Relaxed surfaces of LaRhGa3 (Cmcm)

Miller indices refer to the conventional cell with roughly a = 6.5 Å, b = 10.3 Å, c = 5.9 Å. A slab's termination, or an adsorbate's site, needn't be the most stable one. Unless it was free, the lattice is the bulk crystal's, which may come from another functional.

A (110) slab with OH added as an adsorbate (12 Ga, 1 H, 4 La, 1 O and 4 Rh atoms), relaxed in RPBE with the first 11 atoms held:
22
Lattice="5.9686 0 0 0 6.1753 0 0 0 24.8749" pbc="T T F"
Ga 1.492 3.23 6.497
Ga 3 1.095 6.919
Ga 5.953 1.095 6.919
La 4.476 4.136 7.216
Rh 1.492 5.363 7.748
Rh 4.476 0.897 9.019
La 1.492 2.092 9.859
Ga 0.052 5.232 9.879
Ga 2.932 5.232 9.879
Ga 4.476 3.048 10.265
Ga 1.492 5.855 12.11
Ga 2.984 3.679 12.404
La 4.484 0.592 12.508
Ga 5.931 3.627 12.542
Rh 1.657 1.802 13.452
Rh 4.259 3.718 14.563
Ga 5.823 1.897 15.136
La 1.435 4.906 15.23
Ga 3.049 1.757 15.6
Ga 4.42 5.705 16.025
O 0.113 5.515 17.199
H 0.277 0.1 17.78

A (110) slab with OH added as an adsorbate (12 Ga, 1 H, 4 La, 1 O and 4 Rh atoms), relaxed in RPBE with the first 11 atoms held:
22
Lattice="5.9686 0 0 0 6.1753 0 0 0 24.8749" pbc="T T F"
Ga 1.492 3.23 6.497
Ga 3 1.095 6.919
Ga 5.953 1.095 6.919
La 4.476 4.136 7.216
Rh 1.492 5.363 7.748
Rh 4.476 0.897 9.019
La 1.492 2.092 9.859
Ga 0.052 5.232 9.879
Ga 2.932 5.232 9.879
Ga 4.476 3.048 10.265
Ga 1.492 5.855 12.11
La 4.476 0.629 12.455
Ga 3.008 3.68 12.498
Ga 5.945 3.68 12.498
Rh 1.492 1.818 13.378
Rh 4.476 3.537 14.555
Ga 3.033 1.634 15.391
Ga 5.92 1.634 15.391
La 1.492 4.69 15.552
Ga 4.476 5.658 15.778
O 1.492 4.376 17.651
H 1.492 4.267 18.612

A (110) slab (12 Ga, 4 La and 4 Rh atoms), relaxed in RPBE with the first 11 atoms held:
20
Lattice="5.9686 0 0 0 6.1753 0 0 0 24.8749" pbc="T T F"
Ga 1.492 3.23 6.497
Ga 3 1.095 6.919
Ga 5.953 1.095 6.919
La 4.476 4.136 7.216
Rh 1.492 5.363 7.748
Rh 4.476 0.897 9.019
La 1.492 2.092 9.859
Ga 0.052 5.232 9.879
Ga 2.932 5.232 9.879
Ga 4.476 3.048 10.265
Ga 1.492 5.855 12.11
La 4.475 0.642 12.517
Ga 3.037 3.675 12.493
Ga 5.91 3.677 12.494
Rh 1.488 1.835 13.342
Rh 4.473 3.552 14.627
La 1.489 4.766 15.157
Ga 0.019 1.647 15.447
Ga 2.958 1.647 15.445
Ga 4.472 5.694 15.864
